Relaxed structures from a DFT study of a vacancy of N at the 180° domain wall on (21-30) in wurtzite AlN

They can include metastable forms and reference structures, such as a clean host or a free molecule. Learned potentials proposed many of the starting structures, and made any amorphous part.

The defect with the wall at one place (Al162N161, charge +1), relaxed in r2SCAN+rVV10:
323
Lattice="14.9181 0 0 0 8.2116 0 -0.0002 2.931 27.5021" pbc="T T T"
N 2.639 0.239 0.374
N 7.612 0.24 0.374
N 12.585 0.239 0.374
Al 4.554 0.251 0.38
Al 9.526 0.251 0.38
Al 14.5 0.251 0.38
N 0.153 1.983 0.714
Al 2.068 1.97 0.716
N 5.125 1.983 0.714
Al 7.04 1.97 0.716
N 10.098 1.983 0.714
Al 12.013 1.97 0.716
N 2.636 5.526 1.397
Al 4.556 5.529 1.404
N 7.608 5.526 1.397
Al 9.528 5.529 1.404
N 12.582 5.526 1.397
Al 14.502 5.528 1.404
N 0.167 7.278 1.712
Al 2.053 7.271 1.702
N 5.139 7.278 1.712
Al 7.025 7.272 1.701
N 10.112 7.278 1.711
Al 11.998 7.271 1.701
N 2.65 2.589 2.39
Al 4.54 2.587 2.383
N 7.622 2.589 2.389
Al 9.513 2.587 2.382
N 12.596 2.589 2.389
Al 14.486 2.587 2.382
N 0.165 4.341 2.73
Al 2.056 4.345 2.721
N 5.136 4.341 2.73
Al 7.028 4.345 2.721
N 10.109 4.341 2.729
Al 12.001 4.345 2.72
N 2.646 7.864 3.404
Al 4.543 7.867 3.405
N 7.618 7.865 3.402
Al 9.515 7.867 3.404
N 12.592 7.865 3.402
Al 14.489 7.867 3.405
N 0.161 1.413 3.743
Al 2.058 1.411 3.74
N 5.132 1.414 3.743
Al 7.03 1.411 3.74
N 10.105 1.414 3.742
Al 12.003 1.411 3.738
N 2.646 4.929 4.423
Al 4.543 4.93 4.421
N 7.618 4.929 4.421
Al 9.515 4.93 4.419
N 12.592 4.929 4.42
Al 14.489 4.929 4.42
N 0.161 6.689 4.76
Al 2.06 6.69 4.754
N 5.131 6.69 4.76
Al 7.031 6.69 4.752
N 10.105 6.69 4.758
Al 12.004 6.69 4.75
N 2.646 1.998 5.438
Al 4.544 1.997 5.433
N 7.618 1.998 5.436
Al 9.516 1.998 5.43
N 12.593 1.998 5.435
Al 14.49 1.997 5.431
N 0.161 3.756 5.777
Al 2.059 3.757 5.771
N 5.132 3.757 5.778
Al 7.029 3.757 5.77
N 10.105 3.756 5.775
Al 12.003 3.757 5.767
Al 9.516 7.276 6.448
Al 14.491 7.276 6.449
N 2.645 7.275 6.457
Al 4.545 7.276 6.451
N 7.617 7.276 6.454
N 12.592 7.276 6.452
N 0.16 0.824 6.792
Al 2.057 0.824 6.783
N 5.131 0.825 6.793
Al 7.027 0.825 6.782
N 10.104 0.825 6.79
Al 12 0.824 6.778
N 2.645 4.34 7.473
Al 4.543 4.343 7.464
N 7.616 4.341 7.47
Al 9.513 4.344 7.46
N 12.592 4.341 7.468
Al 14.489 4.343 7.46
N 0.159 6.1 7.815
Al 2.057 6.098 7.801
N 5.128 6.102 7.814
Al 7.026 6.099 7.798
N 10.103 6.101 7.808
Al 11.998 6.099 7.791
N 2.648 1.413 8.486
Al 4.542 1.409 8.484
N 7.62 1.414 8.482
Al 9.511 1.41 8.479
N 12.595 1.414 8.479
Al 14.486 1.409 8.479
N 0.163 3.165 8.823
Al 2.055 3.167 8.821
N 5.133 3.166 8.826
Al 7.025 3.167 8.82
N 10.107 3.167 8.82
Al 11.995 3.165 8.811
N 2.646 6.686 9.511
Al 4.537 6.694 9.507
N 7.624 6.688 9.5
Al 9.509 6.697 9.498
N 12.597 6.689 9.496
Al 14.479 6.698 9.498
N 0.144 8.442 9.819
Al 2.069 8.439 9.803
N 5.118 8.441 9.818
Al 7.04 8.438 9.8
N 10.094 8.442 9.812
Al 12.011 8.438 9.793
N 2.632 3.771 10.502
Al 4.554 3.785 10.491
N 7.613 3.771 10.496
Al 9.526 3.786 10.484
N 12.582 3.769 10.49
Al 14.492 3.782 10.478
N 0.139 5.511 10.847
Al 2.064 5.499 10.83
N 5.123 5.515 10.842
Al 7.04 5.503 10.824
N 10.104 5.518 10.835
Al 12.012 5.501 10.808
Al 0.249 9.047 11.584
N 2.156 9.038 11.596
Al 5.228 9.048 11.59
N 7.143 9.038 11.587
Al 10.195 9.049 11.581
N 12.115 9.037 11.583
Al 2.742 2.555 11.923
N 4.65 2.568 11.932
Al 7.716 2.557 11.923
N 9.637 2.572 11.924
Al 12.672 2.557 11.912
N 14.591 2.577 11.931
Al 0.234 6.128 12.601
N 2.137 6.108 12.627
Al 5.237 6.115 12.616
N 7.155 6.111 12.607
Al 10.188 6.117 12.603
N 12.143 6.11 12.598
Al 2.754 7.861 12.917
N 4.637 7.859 12.923
Al 7.732 7.86 12.91
N 9.624 7.865 12.921
Al 12.691 7.87 12.912
N 14.578 7.864 12.934
Al 0.276 3.133 13.586
N 2.142 3.187 13.604
Al 5.25 3.174 13.594
N 7.14 3.177 13.599
Al 10.204 3.169 13.593
N 12.119 3.177 13.599
Al 2.761 4.935 13.935
N 4.644 4.928 13.939
Al 7.733 4.933 13.932
N 9.637 4.929 13.938
Al 12.616 4.933 13.93
Al 0.272 8.46 14.619
N 2.16 8.458 14.614
Al 5.244 8.453 14.616
N 7.142 8.452 14.61
Al 10.209 8.454 14.618
N 12.11 8.454 14.611
N 4.651 2.002 14.95
Al 2.76 2 14.963
Al 7.727 1.998 14.956
N 9.629 2.002 14.952
Al 12.688 1.997 14.964
N 14.589 2.015 14.954
N 2.152 5.516 15.624
Al 5.249 5.516 15.634
N 7.146 5.516 15.627
Al 10.204 5.518 15.64
N 12.128 5.516 15.625
Al 0.284 5.541 15.692
Al 2.759 7.287 15.969
N 4.651 7.275 15.963
Al 7.727 7.278 15.969
N 9.631 7.277 15.966
Al 12.688 7.288 15.971
N 14.59 7.28 15.958
N 2.163 2.586 16.646
Al 5.244 2.585 16.649
N 7.141 2.585 16.644
N 12.109 2.585 16.646
Al 0.272 2.584 16.657
Al 10.208 2.583 16.653
Al 2.76 4.34 16.994
N 4.651 4.346 16.98
Al 7.728 4.345 16.989
N 9.63 4.345 16.984
Al 12.69 4.338 16.996
N 14.59 4.344 16.974
Al 0.268 7.869 17.676
N 2.161 7.862 17.656
Al 5.242 7.863 17.665
N 7.139 7.862 17.658
Al 10.209 7.864 17.67
N 12.11 7.862 17.658
Al 2.756 9.622 18.007
N 4.651 9.623 17.996
Al 7.725 9.622 18.006
N 9.624 9.623 18
Al 12.692 9.622 18.01
N 14.592 9.624 17.995
Al 0.267 4.933 18.692
N 2.161 4.931 18.672
Al 5.241 4.931 18.683
N 7.138 4.93 18.675
Al 10.209 4.931 18.687
N 12.109 4.931 18.675
Al 2.754 6.69 19.021
N 4.65 6.69 19.012
Al 7.724 6.69 19.021
N 9.623 6.69 19.016
Al 12.694 6.691 19.024
N 14.593 6.69 19.011
Al 0.265 10.208 19.701
N 2.161 10.208 19.69
Al 5.239 10.209 19.699
N 7.136 10.208 19.692
Al 10.208 10.208 19.702
N 12.107 10.208 19.693
Al 2.752 3.756 20.037
N 4.648 3.757 20.028
Al 7.724 3.756 20.037
N 9.622 3.757 20.031
Al 12.693 3.756 20.039
N 14.592 3.756 20.026
Al 0.264 7.277 20.716
N 2.161 7.276 20.706
Al 5.237 7.277 20.714
N 7.135 7.276 20.708
Al 10.208 7.277 20.717
N 12.107 7.276 20.708
N 4.648 9.036 21.047
N 9.621 9.036 21.049
N 14.592 9.035 21.046
Al 2.751 9.035 21.053
Al 7.723 9.035 21.054
Al 12.694 9.035 21.056
Al 0.263 4.342 21.73
N 2.16 4.343 21.721
Al 5.236 4.343 21.729
N 7.134 4.343 21.723
Al 10.207 4.343 21.732
N 12.106 4.343 21.724
Al 2.75 6.102 22.067
N 4.647 6.102 22.061
Al 7.722 6.102 22.068
N 9.62 6.102 22.063
Al 12.694 6.102 22.069
N 14.592 6.102 22.061
Al 0.262 9.621 22.749
N 2.16 9.622 22.741
Al 5.235 9.622 22.748
N 7.133 9.622 22.742
Al 10.206 9.622 22.75
N 12.106 9.622 22.743
Al 2.75 3.17 23.08
N 4.646 3.171 23.077
Al 7.723 3.17 23.081
N 9.62 3.171 23.079
Al 12.695 3.17 23.082
N 14.592 3.171 23.077
Al 0.263 6.689 23.759
N 2.16 6.686 23.755
Al 5.235 6.689 23.759
N 7.133 6.686 23.756
Al 10.208 6.689 23.761
N 12.106 6.686 23.757
Al 2.751 8.444 24.096
N 4.647 8.447 24.097
Al 7.723 8.444 24.097
N 9.62 8.447 24.099
Al 12.696 8.444 24.097
N 14.593 8.446 24.097
Al 0.264 3.755 24.779
N 2.156 3.759 24.769
Al 5.237 3.755 24.779
N 7.128 3.759 24.77
Al 10.209 3.755 24.781
N 12.101 3.759 24.77
Al 2.752 5.513 25.117
N 4.643 5.512 25.109
Al 7.725 5.513 25.117
N 9.615 5.511 25.11
Al 12.698 5.513 25.118
N 14.588 5.511 25.109
Al 0.267 9.04 25.799
N 2.154 9.033 25.788
Al 5.24 9.04 25.799
N 7.126 9.034 25.789
Al 10.212 9.04 25.8
N 12.099 9.034 25.789
Al 2.736 10.783 26.096
N 4.656 10.786 26.102
Al 7.709 10.783 26.097
N 9.629 10.786 26.103
Al 12.682 10.783 26.097
N 14.602 10.786 26.102
Al 0.252 6.13 26.784
N 2.168 6.117 26.785
Al 5.224 6.13 26.784
N 7.14 6.117 26.785
Al 10.197 6.13 26.784
N 12.113 6.117 26.785
Al 2.738 7.849 27.121
Al 7.711 7.849 27.121
Al 12.684 7.848 27.121
N 4.653 7.861 27.125
N 9.626 7.86 27.126
N 14.599 7.86 27.125

The defect with the wall at one place (Al162N161, charge +1), relaxed in r2SCAN+rVV10:
323
Lattice="14.9181 0 0 0 8.2116 0 -0.0002 2.931 27.5021" pbc="T T T"
N 2.64 0.239 0.374
N 7.612 0.24 0.374
N 12.586 0.24 0.374
Al 4.555 0.251 0.379
Al 9.527 0.251 0.379
Al 14.5 0.251 0.379
N 0.153 1.983 0.714
Al 2.068 1.97 0.716
N 5.125 1.983 0.714
Al 7.04 1.97 0.716
N 10.098 1.983 0.714
Al 12.013 1.97 0.716
N 2.636 5.526 1.397
Al 4.557 5.528 1.404
N 7.609 5.526 1.397
Al 9.529 5.528 1.404
N 12.582 5.526 1.397
Al 14.502 5.528 1.404
N 0.167 7.278 1.711
Al 2.054 7.272 1.701
N 5.139 7.278 1.711
Al 7.026 7.272 1.701
N 10.112 7.278 1.711
Al 11.999 7.272 1.7
N 2.65 2.588 2.39
Al 4.541 2.587 2.383
N 7.623 2.589 2.389
Al 9.513 2.587 2.382
N 12.596 2.589 2.389
Al 14.487 2.587 2.382
N 0.165 4.34 2.73
Al 2.057 4.345 2.721
N 5.137 4.341 2.73
Al 7.029 4.345 2.721
N 10.11 4.34 2.729
Al 12.002 4.345 2.72
N 2.646 7.865 3.402
Al 4.543 7.867 3.404
N 7.618 7.865 3.402
Al 9.515 7.867 3.403
N 12.592 7.865 3.401
Al 14.489 7.867 3.403
N 0.161 1.413 3.743
Al 2.059 1.411 3.741
N 5.132 1.414 3.744
Al 7.03 1.411 3.741
N 10.106 1.414 3.743
Al 12.003 1.411 3.739
N 2.647 4.929 4.422
Al 4.544 4.929 4.421
N 7.619 4.929 4.422
Al 9.515 4.929 4.42
N 12.593 4.929 4.42
Al 14.489 4.929 4.42
Al 12.004 6.69 4.749
N 0.161 6.689 4.757
Al 2.06 6.69 4.752
N 5.132 6.69 4.758
Al 7.031 6.69 4.751
N 10.105 6.689 4.756
N 2.647 1.998 5.439
Al 4.545 1.998 5.433
N 7.619 1.998 5.438
Al 9.516 1.998 5.431
N 12.593 1.998 5.436
Al 14.491 1.998 5.431
N 0.161 3.757 5.778
Al 2.059 3.757 5.772
N 5.132 3.757 5.779
Al 7.03 3.757 5.771
N 10.105 3.757 5.777
Al 12.003 3.757 5.768
Al 4.545 7.276 6.448
Al 9.515 7.276 6.445
N 12.593 7.276 6.449
Al 14.491 7.275 6.445
N 2.646 7.276 6.453
N 7.618 7.276 6.451
N 0.161 0.822 6.792
Al 2.059 0.823 6.786
N 5.131 0.824 6.793
Al 7.029 0.823 6.785
N 10.105 0.823 6.79
Al 12.002 0.823 6.782
N 2.646 4.344 7.474
Al 4.546 4.343 7.468
N 7.617 4.343 7.472
Al 9.515 4.343 7.465
N 12.592 4.343 7.469
Al 14.491 4.343 7.463
N 0.161 6.103 7.809
Al 2.058 6.104 7.799
N 5.13 6.105 7.81
Al 7.027 6.104 7.798
N 10.104 6.104 7.806
Al 12 6.103 7.791
N 2.645 1.407 8.489
Al 4.544 1.41 8.479
N 7.616 1.407 8.486
Al 9.513 1.41 8.475
N 12.592 1.407 8.482
Al 14.489 1.41 8.474
N 0.161 3.167 8.826
Al 2.058 3.165 8.814
N 5.129 3.169 8.83
Al 7.027 3.166 8.815
N 10.103 3.168 8.825
Al 11.997 3.163 8.805
N 2.646 6.692 9.507
Al 4.542 6.688 9.502
N 7.622 6.692 9.498
Al 9.512 6.69 9.495
N 12.596 6.693 9.493
Al 14.483 6.692 9.49
N 0.162 8.445 9.843
Al 2.055 8.448 9.84
N 5.132 8.445 9.843
Al 7.025 8.446 9.838
N 10.108 8.445 9.835
Al 11.995 8.445 9.828
N 2.647 3.755 10.523
Al 4.54 3.761 10.523
N 7.626 3.755 10.517
Al 9.511 3.762 10.516
N 12.596 3.753 10.507
Al 14.477 3.758 10.506
N 0.138 5.503 10.834
Al 2.069 5.501 10.819
N 5.119 5.508 10.836
Al 7.041 5.504 10.815
N 10.102 5.509 10.829
Al 12.014 5.5 10.798
N 12.583 9.046 11.509
N 2.627 9.053 11.523
Al 4.551 9.063 11.509
N 7.614 9.05 11.513
Al 9.527 9.064 11.5
Al 14.491 9.061 11.5
Al 2.063 2.576 11.845
Al 7.04 2.57 11.841
Al 12.013 2.567 11.826
N 0.138 2.589 11.858
N 5.122 2.582 11.858
N 10.107 2.583 11.852
Al 0.238 6.138 12.578
N 2.131 6.101 12.62
Al 5.237 6.117 12.607
N 7.15 6.104 12.601
Al 10.194 6.116 12.595
N 12.142 6.099 12.592
Al 2.738 7.839 12.95
N 4.646 7.842 12.943
Al 7.719 7.836 12.941
N 9.642 7.848 12.938
Al 12.67 7.846 12.943
N 14.587 7.845 12.956
Al 0.231 3.169 13.627
N 2.134 3.199 13.635
Al 5.237 3.184 13.632
N 7.154 3.181 13.621
Al 10.191 3.176 13.625
N 12.147 3.176 13.614
Al 2.76 4.929 13.932
N 4.638 4.932 13.937
Al 7.737 4.926 13.927
N 9.635 4.931 13.934
Al 12.636 4.923 13.923
Al 0.271 8.46 14.613
N 2.153 8.462 14.618
Al 5.244 8.454 14.609
N 7.136 8.455 14.613
Al 10.21 8.452 14.612
N 12.104 8.455 14.616
Al 7.729 2 14.95
Al 2.752 2.006 14.956
N 4.64 1.998 14.95
N 9.627 1.996 14.953
Al 12.689 1.995 14.961
N 14.581 2.007 14.961
N 2.153 5.522 15.624
Al 5.248 5.522 15.633
N 7.145 5.519 15.623
Al 10.207 5.521 15.636
N 12.132 5.516 15.619
Al 0.288 5.547 15.704
Al 2.76 7.29 15.974
N 4.65 7.279 15.965
Al 7.727 7.278 15.972
N 9.63 7.277 15.967
Al 12.689 7.286 15.975
N 14.59 7.282 15.961
N 2.161 2.585 16.648
N 7.14 2.584 16.643
N 12.107 2.583 16.647
Al 0.272 2.581 16.66
Al 5.243 2.584 16.65
Al 10.208 2.582 16.656
Al 2.759 4.34 16.992
N 4.651 4.347 16.977
Al 7.726 4.345 16.985
N 9.63 4.346 16.98
Al 12.688 4.337 16.993
N 14.59 4.343 16.975
Al 0.267 7.87 17.678
N 2.161 7.864 17.659
Al 5.242 7.864 17.666
N 7.139 7.863 17.659
Al 10.208 7.864 17.67
N 12.109 7.862 17.66
Al 2.756 9.624 18.009
N 4.651 9.623 17.997
Al 7.724 9.623 18.006
N 9.623 9.622 18.001
Al 12.691 9.622 18.011
N 14.591 9.624 17.999
Al 0.267 4.932 18.694
N 2.161 4.931 18.672
Al 5.241 4.931 18.681
N 7.138 4.93 18.673
Al 10.208 4.931 18.685
N 12.109 4.93 18.673
Al 2.754 6.691 19.022
N 4.65 6.69 19.013
Al 7.724 6.69 19.021
N 9.623 6.69 19.016
Al 12.693 6.69 19.024
N 14.593 6.689 19.012
Al 0.265 10.208 19.704
N 2.161 10.209 19.692
Al 5.239 10.209 19.699
N 7.136 10.209 19.693
Al 10.207 10.208 19.702
N 12.107 10.208 19.694
Al 2.753 3.757 20.037
N 4.649 3.758 20.027
Al 7.723 3.757 20.036
N 9.622 3.757 20.03
Al 12.692 3.756 20.038
N 14.592 3.756 20.027
Al 0.264 7.277 20.718
N 2.161 7.276 20.706
Al 5.238 7.277 20.714
N 7.135 7.276 20.707
Al 10.208 7.276 20.717
N 12.107 7.276 20.709
N 4.648 9.036 21.047
N 9.621 9.035 21.049
N 14.592 9.035 21.047
Al 2.751 9.036 21.054
Al 7.722 9.035 21.054
Al 12.694 9.035 21.056
Al 0.263 4.343 21.731
N 2.16 4.343 21.721
Al 5.237 4.343 21.729
N 7.134 4.343 21.722
Al 10.207 4.343 21.731
N 12.106 4.343 21.723
Al 2.75 6.102 22.068
N 4.647 6.102 22.061
Al 7.722 6.102 22.068
N 9.62 6.102 22.063
Al 12.694 6.102 22.07
N 14.592 6.101 22.061
Al 0.262 9.621 22.75
N 2.16 9.622 22.742
Al 5.235 9.622 22.748
N 7.134 9.622 22.742
Al 10.206 9.622 22.75
N 12.106 9.622 22.743
Al 2.751 3.171 23.08
N 4.647 3.171 23.077
Al 7.723 3.171 23.08
N 9.62 3.171 23.079
Al 12.695 3.17 23.081
N 14.592 3.171 23.078
Al 0.263 6.689 23.76
N 2.16 6.686 23.756
Al 5.236 6.689 23.759
N 7.133 6.686 23.756
Al 10.208 6.689 23.761
N 12.106 6.686 23.757
Al 2.751 8.444 24.096
N 4.647 8.447 24.097
Al 7.723 8.444 24.097
N 9.62 8.447 24.099
Al 12.696 8.444 24.098
N 14.593 8.446 24.098
Al 0.265 3.755 24.78
N 2.156 3.759 24.769
Al 5.237 3.755 24.779
N 7.129 3.76 24.77
Al 10.21 3.755 24.78
N 12.101 3.76 24.77
Al 2.753 5.513 25.117
N 4.643 5.512 25.11
Al 7.725 5.513 25.117
N 9.616 5.511 25.111
Al 12.698 5.513 25.118
N 14.588 5.511 25.11
Al 0.268 9.04 25.8
N 2.154 9.033 25.788
Al 5.24 9.04 25.799
N 7.126 9.034 25.789
Al 10.213 9.04 25.8
N 12.099 9.034 25.789
Al 2.737 10.783 26.096
N 4.657 10.786 26.102
Al 7.709 10.783 26.096
N 9.63 10.786 26.103
Al 12.682 10.783 26.097
N 14.602 10.786 26.102
Al 0.253 6.13 26.784
N 2.168 6.117 26.785
Al 5.225 6.13 26.784
N 7.14 6.117 26.785
Al 10.198 6.13 26.784
N 12.113 6.117 26.786
Al 2.739 7.849 27.121
Al 7.711 7.849 27.121
Al 12.684 7.848 27.121
N 4.653 7.861 27.126
N 9.626 7.86 27.126
N 14.599 7.86 27.125

The defect with the wall at one place (Al162N161, charge +1), relaxed in r2SCAN+rVV10:
323
Lattice="14.9181 0 0 0 8.2116 0 -0.0002 2.931 27.5021" pbc="T T T"
N 2.64 0.24 0.373
N 7.613 0.24 0.375
N 12.586 0.239 0.375
Al 4.555 0.251 0.379
Al 9.528 0.251 0.38
Al 14.501 0.251 0.379
N 0.154 1.983 0.714
Al 2.069 1.97 0.716
N 5.126 1.983 0.714
Al 7.041 1.971 0.717
N 10.099 1.983 0.715
Al 12.014 1.97 0.717
N 2.637 5.526 1.397
Al 4.558 5.529 1.403
N 7.61 5.526 1.397
Al 9.53 5.528 1.404
N 12.583 5.525 1.397
Al 14.503 5.528 1.403
N 0.168 7.278 1.711
Al 2.055 7.272 1.701
N 5.14 7.278 1.711
Al 7.027 7.272 1.701
N 10.113 7.278 1.712
Al 12 7.271 1.702
N 2.652 2.588 2.389
Al 4.542 2.587 2.383
N 7.624 2.588 2.39
Al 9.515 2.587 2.384
N 12.598 2.588 2.39
Al 14.488 2.587 2.383
N 0.167 4.34 2.729
Al 2.058 4.345 2.72
N 5.139 4.341 2.729
Al 7.03 4.345 2.721
N 10.112 4.34 2.73
Al 12.004 4.345 2.72
N 2.648 7.865 3.402
Al 4.545 7.867 3.404
N 7.621 7.865 3.403
Al 9.518 7.867 3.404
N 12.594 7.864 3.403
Al 14.491 7.867 3.404
N 0.163 1.413 3.744
Al 2.061 1.411 3.741
N 5.135 1.414 3.744
Al 7.033 1.411 3.741
N 10.108 1.413 3.744
Al 12.006 1.411 3.741
N 2.649 4.929 4.421
Al 4.546 4.93 4.42
N 7.622 4.929 4.421
Al 9.518 4.929 4.42
N 12.595 4.929 4.421
Al 14.492 4.929 4.42
N 0.163 6.689 4.759
Al 2.063 6.69 4.752
N 5.135 6.69 4.758
Al 7.035 6.69 4.753
N 10.109 6.689 4.758
Al 12.008 6.689 4.753
N 2.65 1.998 5.438
Al 4.548 1.998 5.433
N 7.622 1.998 5.438
Al 9.52 1.997 5.433
N 12.596 1.997 5.439
Al 14.494 1.997 5.433
N 0.164 3.757 5.777
Al 2.062 3.758 5.77
N 5.136 3.757 5.777
Al 7.033 3.757 5.77
N 10.109 3.756 5.776
Al 12.007 3.756 5.769
Al 4.548 7.277 6.447
Al 9.52 7.275 6.447
Al 14.494 7.276 6.447
N 2.65 7.277 6.453
N 7.622 7.276 6.453
N 12.596 7.275 6.455
N 0.164 0.823 6.794
Al 2.063 0.824 6.786
N 5.135 0.825 6.793
Al 7.033 0.824 6.786
N 10.109 0.823 6.793
Al 12.006 0.822 6.785
N 2.65 4.345 7.47
Al 4.548 4.344 7.464
N 7.622 4.343 7.469
Al 9.519 4.342 7.463
N 12.597 4.342 7.469
Al 14.494 4.342 7.462
N 0.165 6.102 7.812
Al 2.064 6.104 7.801
N 5.135 6.104 7.808
Al 7.033 6.102 7.801
N 10.111 6.101 7.809
Al 12.007 6.1 7.8
N 2.649 1.412 8.488
Al 4.549 1.411 8.482
N 7.62 1.41 8.488
Al 9.518 1.409 8.48
N 12.596 1.407 8.488
Al 14.495 1.409 8.48
N 0.165 3.17 8.825
Al 2.063 3.172 8.814
N 5.134 3.172 8.825
Al 7.031 3.171 8.814
N 10.108 3.17 8.823
Al 12.003 3.167 8.807
N 2.646 6.69 9.504
Al 4.547 6.692 9.494
N 7.622 6.685 9.503
Al 9.518 6.688 9.492
N 12.6 6.683 9.508
Al 14.496 6.693 9.491
N 0.164 8.449 9.849
Al 2.063 8.45 9.833
N 5.131 8.449 9.845
Al 7.029 8.444 9.831
N 10.109 8.444 9.841
Al 12.002 8.441 9.826
N 2.65 3.761 10.518
Al 4.546 3.755 10.516
N 7.627 3.76 10.515
Al 9.516 3.753 10.512
N 12.599 3.755 10.511
Al 14.487 3.751 10.506
Al 12.004 5.503 10.841
N 0.169 5.505 10.865
Al 2.068 5.515 10.853
N 5.135 5.513 10.855
Al 7.026 5.512 10.853
N 10.121 5.511 10.857
N 2.647 9.046 11.539
Al 4.54 9.046 11.537
N 7.628 9.032 11.533
Al 9.512 9.034 11.531
N 12.604 9.024 11.532
Al 14.486 9.04 11.535
Al 2.065 2.584 11.839
Al 7.046 2.571 11.832
N 10.102 2.569 11.842
Al 12.015 2.562 11.819
N 0.136 2.585 11.857
N 5.125 2.579 11.85
N 2.635 6.121 12.531
Al 4.561 6.133 12.521
N 7.615 6.117 12.53
Al 9.519 6.135 12.513
N 12.619 6.1 12.547
Al 14.504 6.139 12.504
N 0.153 7.851 12.877
Al 2.08 7.856 12.864
N 5.122 7.864 12.868
Al 7.037 7.851 12.86
N 10.113 7.855 12.864
Al 12.019 7.858 12.864
Al 0.226 3.198 13.624
N 2.131 3.2 13.628
Al 5.242 3.187 13.623
N 7.157 3.174 13.615
Al 10.18 3.166 13.613
N 12.129 3.163 13.608
N 9.665 4.919 13.95
Al 12.521 4.91 13.949
Al 2.757 4.91 13.959
N 4.659 4.917 13.957
Al 7.723 4.904 13.96
Al 0.254 8.474 14.647
N 2.165 8.472 14.64
Al 5.224 8.466 14.647
N 7.145 8.459 14.638
Al 10.194 8.456 14.646
N 12.12 8.458 14.638
Al 2.752 2.006 14.949
N 4.637 2.007 14.947
Al 7.728 1.991 14.949
N 9.619 1.995 14.953
Al 12.691 1.99 14.958
N 14.577 2.017 14.954
N 2.139 5.526 15.617
Al 5.25 5.523 15.627
N 7.142 5.521 15.628
Al 10.194 5.522 15.643
N 12.11 5.523 15.634
Al 0.269 5.532 15.659
Al 2.753 7.29 15.965
N 4.641 7.274 15.967
Al 7.723 7.282 15.969
N 9.619 7.274 15.972
Al 12.689 7.288 15.972
N 14.581 7.272 15.955
N 2.158 2.591 16.643
Al 5.238 2.591 16.65
N 7.135 2.586 16.642
N 12.102 2.585 16.643
Al 0.268 2.587 16.657
Al 10.204 2.585 16.656
Al 2.753 4.345 16.989
Al 7.721 4.343 16.992
N 9.622 4.345 16.986
Al 12.685 4.337 16.997
N 14.584 4.348 16.968
N 4.646 4.352 16.978
Al 0.265 7.864 17.673
N 2.156 7.863 17.655
Al 5.237 7.863 17.668
N 7.133 7.861 17.66
Al 10.205 7.864 17.675
N 12.105 7.861 17.661
Al 2.749 9.624 18.002
N 4.646 9.624 17.994
Al 7.717 9.623 18.004
N 9.618 9.622 17.999
Al 12.688 9.622 18.007
N 14.588 9.622 17.991
Al 0.263 4.934 18.686
N 2.156 4.933 18.669
Al 5.235 4.933 18.681
N 7.132 4.931 18.676
Al 10.204 4.931 18.688
N 12.105 4.931 18.675
Al 2.749 6.692 19.02
N 4.645 6.692 19.014
Al 7.719 6.691 19.023
N 9.619 6.689 19.017
Al 12.69 6.69 19.024
N 14.589 6.69 19.01
Al 0.261 10.207 19.698
N 2.158 10.209 19.688
Al 5.234 10.21 19.697
N 7.131 10.209 19.692
Al 10.204 10.208 19.702
N 12.103 10.208 19.692
Al 2.748 3.757 20.034
N 4.644 3.758 20.027
Al 7.719 3.756 20.037
N 9.618 3.756 20.032
Al 12.69 3.756 20.038
N 14.589 3.757 20.023
Al 0.261 7.277 20.715
N 2.157 7.277 20.706
Al 5.234 7.277 20.715
N 7.131 7.276 20.709
Al 10.205 7.276 20.718
N 12.104 7.276 20.709
N 4.645 9.037 21.046
N 9.617 9.036 21.049
N 14.589 9.036 21.045
Al 2.747 9.036 21.052
Al 7.719 9.036 21.054
Al 12.691 9.035 21.054
Al 0.26 4.342 21.728
N 2.157 4.343 21.719
Al 5.233 4.343 21.728
N 7.131 4.343 21.723
Al 10.205 4.343 21.732
N 12.104 4.343 21.723
Al 2.747 6.103 22.066
N 4.644 6.103 22.061
Al 7.719 6.102 22.069
N 9.617 6.102 22.064
Al 12.692 6.102 22.069
N 14.59 6.101 22.06
Al 0.26 9.622 22.747
N 2.158 9.622 22.74
Al 5.232 9.622 22.747
N 7.131 9.622 22.743
Al 10.204 9.622 22.75
N 12.104 9.622 22.742
Al 2.748 3.171 23.078
N 4.644 3.172 23.077
Al 7.721 3.171 23.081
N 9.618 3.171 23.08
Al 12.693 3.17 23.081
N 14.59 3.171 23.076
Al 0.261 6.689 23.759
N 2.159 6.686 23.755
Al 5.234 6.689 23.759
N 7.132 6.686 23.757
Al 10.206 6.689 23.761
N 12.104 6.686 23.757
Al 2.749 8.445 24.095
N 4.646 8.447 24.096
Al 7.722 8.445 24.097
N 9.619 8.447 24.099
Al 12.695 8.444 24.097
N 14.591 8.447 24.096
Al 0.263 3.755 24.778
N 2.155 3.76 24.768
Al 5.236 3.755 24.779
N 7.128 3.76 24.77
Al 10.209 3.755 24.781
N 12.101 3.759 24.77
Al 2.752 5.513 25.116
N 4.642 5.512 25.11
Al 7.724 5.513 25.118
N 9.615 5.511 25.111
Al 12.697 5.513 25.118
N 14.588 5.511 25.109
Al 0.267 9.04 25.798
N 2.153 9.034 25.787
Al 5.239 9.04 25.798
N 7.126 9.034 25.789
Al 10.212 9.04 25.8
N 12.099 9.033 25.789
Al 2.736 10.783 26.095
N 4.656 10.786 26.102
Al 7.709 10.783 26.097
N 9.629 10.786 26.103
Al 12.682 10.783 26.097
N 14.602 10.786 26.102
Al 0.253 6.129 26.783
N 2.168 6.117 26.785
Al 5.225 6.13 26.784
N 7.14 6.117 26.786
Al 10.198 6.129 26.785
N 12.113 6.117 26.786
Al 2.739 7.849 27.12
Al 7.711 7.849 27.121
Al 12.684 7.849 27.121
N 4.653 7.861 27.125
N 9.626 7.86 27.126
N 14.599 7.86 27.125
